Relaxed point defects in SrCaO2 (R-3m)

Each is one defect in a periodic cell, named by the atoms that it adds and removes. Nearby atoms may have rearranged, and its site needn't be the most stable one. Unless it was free, the lattice is the bulk crystal's, which may come from another functional.

Ca in place of one O atom (Ca17O31Sr16, charge -4), loosely relaxed in r2SCAN:
64
Lattice="7.034 -4.0611 -5.7633 0 8.1221 -5.7633 7.034 4.0611 5.7633" pbc="T T T"
Sr 7.037 4.063 -11.444
O 7.035 1.982 -10.035
O 5.228 5.104 -10.042
O 8.844 5.103 -10.039
Ca 7.038 0.022 -8.633
Ca 3.538 6.084 -8.634
Ca 10.537 6.083 -8.636
Ca 7.04 4.054 -7.361
Sr 5.276 -1.004 -5.77
Sr 3.614 2.086 -5.801
Sr 10.46 2.085 -5.802
Sr 1.768 5.073 -5.768
Sr 7.036 8.009 -5.805
Sr 7.037 1.923 -5.67
Sr 5.179 5.126 -5.679
Sr 8.893 5.126 -5.678
O 3.502 0.013 -4.256
O 10.573 0.012 -4.255
O 1.759 3.032 -4.252
O 12.315 3.031 -4.253
O 5.3 9.147 -4.257
O 8.776 9.147 -4.258
O 7.037 0.026 -4.2
O 3.544 6.085 -4.198
O 10.531 6.085 -4.199
O 5.226 3.015 -4.102
O 8.849 3.015 -4.102
O 7.038 6.156 -4.095
Ca 7.036 -1.813 -2.962
Ca 1.963 7.005 -2.958
Ca 12.115 7.002 -2.957
Ca 1.767 1.019 -2.886
Ca 5.252 1.042 -2.871
Ca 8.822 1.042 -2.872
Ca 3.532 4.027 -2.872
Ca 10.543 4.025 -2.873
Ca 7.036 4.064 -2.943
Ca 5.318 7.115 -2.873
Ca 8.755 7.116 -2.872
O 5.177 -0.902 -1.587
O 8.898 -0.902 -1.587
O 1.811 4.936 -1.583
O 12.262 4.935 -1.584
O 3.662 8.145 -1.588
O 10.409 8.145 -1.588
O 3.505 2.024 -1.506
O 7.038 2.021 -1.504
O 10.57 2.023 -1.506
O 5.274 5.078 -1.506
O 8.801 5.078 -1.507
O 7.037 8.142 -1.507
Sr 3.53 -0.002 -0.01
Sr 10.545 -0.001 -0.011
Sr 5.281 3.046 -0.008
Sr 8.793 3.046 -0.008
Sr 1.765 3.056 -0.007
Sr 7.037 6.091 -0.008
Sr 5.272 9.132 -0.007
O 7.038 4.064 1.532
Ca 7.038 2.027 2.877
Ca 5.276 5.081 2.878
O 5.3 3.057 4.233
O 8.773 3.058 4.234
O 7.038 6.07 4.234

Ca in place of one O atom (Ca17O31Sr16, charge +3, atomic moments summing to 0.3 μB), relaxed in r2SCAN:
64
Lattice="7.034 -4.0611 -5.7633 0 8.1221 -5.7633 7.034 4.0611 5.7633" pbc="T T T"
O 7.037 2.106 -9.911
O 5.342 5.04 -9.911
O 8.73 5.039 -9.91
Ca 7.035 4.062 -9.045
Ca 7.037 -0.018 -8.609
Ca 3.505 6.101 -8.609
Ca 10.569 6.101 -8.609
Sr 3.479 2.007 -5.68
Sr 7.037 1.989 -5.694
Sr 10.597 2.007 -5.681
Sr 5.243 5.099 -5.693
Sr 8.83 5.097 -5.694
Sr 7.037 8.172 -5.68
O 7.037 0.112 -4.263
O 3.616 6.037 -4.263
O 10.458 6.037 -4.265
O 3.539 -0.012 -4.198
O 10.537 -0.012 -4.199
O 1.76 3.069 -4.197
O 5.291 3.053 -4.238
O 8.785 3.053 -4.238
O 12.316 3.069 -4.199
O 7.038 6.08 -4.238
O 5.258 9.13 -4.198
O 8.817 9.129 -4.198
Ca 1.782 1.028 -2.902
Ca 12.293 1.028 -2.902
Ca 7.038 10.13 -2.902
Ca 7.038 -1.469 -2.815
Ca 5.234 1.107 -2.845
Ca 8.841 1.107 -2.847
Ca 3.577 3.977 -2.845
Ca 10.499 3.976 -2.846
Ca 7.038 4.062 -2.842
Ca 2.246 6.827 -2.815
Ca 11.825 6.826 -2.815
Ca 5.379 7.102 -2.846
Ca 8.694 7.102 -2.845
O 5.291 -0.987 -1.487
O 8.784 -0.985 -1.488
O 3.515 2.028 -1.493
O 7.038 2.023 -1.507
O 10.559 2.028 -1.494
O 1.792 5.073 -1.488
O 5.272 5.081 -1.507
O 8.804 5.081 -1.507
O 12.283 5.073 -1.487
O 3.539 8.098 -1.488
O 7.036 8.129 -1.493
O 10.536 8.099 -1.487
Sr 3.532 0.016 0.007
Sr 10.542 0.015 0.007
Sr 1.781 3.049 0.008
Sr 12.294 3.049 0.008
Sr 5.291 3.054 0.04
Sr 8.785 3.053 0.039
Sr 7.038 6.079 0.039
Sr 5.285 9.121 0.007
Sr 8.789 9.12 0.008
O 7.038 4.062 1.575
O 5.254 3.032 4.245
O 8.821 3.032 4.247
O 7.037 6.121 4.247
Sr 7.036 4.061 5.438

Ca in place of one O atom (Ca17O31Sr16, charge -3, atomic moments summing to 0.5 μB), loosely relaxed in r2SCAN:
64
Lattice="7.034 -4.0611 -5.7633 0 8.1221 -5.7633 7.034 4.0611 5.7633" pbc="T T T"
Sr 7.038 4.065 -11.485
O 5.294 5.067 -9.972
O 8.781 5.068 -9.973
O 7.036 2.067 -9.94
Ca 7.037 0.011 -8.631
Ca 3.53 6.086 -8.63
Ca 10.544 6.086 -8.631
Ca 7.039 4.037 -7.521
Sr 5.277 -1.008 -5.767
Sr 3.593 2.076 -5.79
Sr 10.481 2.074 -5.792
Sr 1.764 5.076 -5.764
Sr 7.036 8.036 -5.793
Sr 7.037 1.952 -5.703
Sr 5.214 5.108 -5.712
Sr 8.859 5.106 -5.712
O 3.511 0.007 -4.251
O 10.565 0.007 -4.251
O 5.292 9.144 -4.253
O 8.783 9.144 -4.254
O 7.037 0.048 -4.21
O 1.76 3.04 -4.248
O 12.314 3.04 -4.249
O 3.568 6.071 -4.215
O 10.507 6.071 -4.217
O 5.24 3.023 -4.129
O 8.835 3.024 -4.129
O 7.038 6.14 -4.131
Ca 7.038 -1.781 -2.962
Ca 2 6.985 -2.961
Ca 12.073 6.984 -2.96
Ca 1.764 1.018 -2.886
Ca 5.251 1.052 -2.872
Ca 8.823 1.052 -2.873
Ca 3.539 4.02 -2.872
Ca 10.536 4.019 -2.872
Ca 7.037 4.062 -2.925
Ca 5.328 7.113 -2.872
Ca 8.745 7.114 -2.871
O 5.2 -0.919 -1.578
O 8.874 -0.917 -1.577
O 1.802 4.962 -1.578
O 12.271 4.962 -1.578
O 3.65 8.141 -1.578
O 10.425 8.14 -1.579
O 3.501 2.022 -1.502
O 7.038 2.023 -1.504
O 10.573 2.021 -1.502
O 5.274 5.08 -1.507
O 8.801 5.08 -1.508
O 7.037 8.143 -1.501
Sr 3.527 0 -0.007
Sr 10.548 0.001 -0.008
Sr 5.282 3.05 -0.002
Sr 1.764 3.053 -0.004
Sr 8.792 3.05 -0.002
Sr 7.037 6.089 -0.002
Sr 5.277 9.137 -0.002
O 7.037 4.062 1.537
Ca 7.038 2.029 2.878
Ca 5.278 5.079 2.877
O 5.292 3.053 4.237
O 8.783 3.053 4.237
O 7.037 6.079 4.235
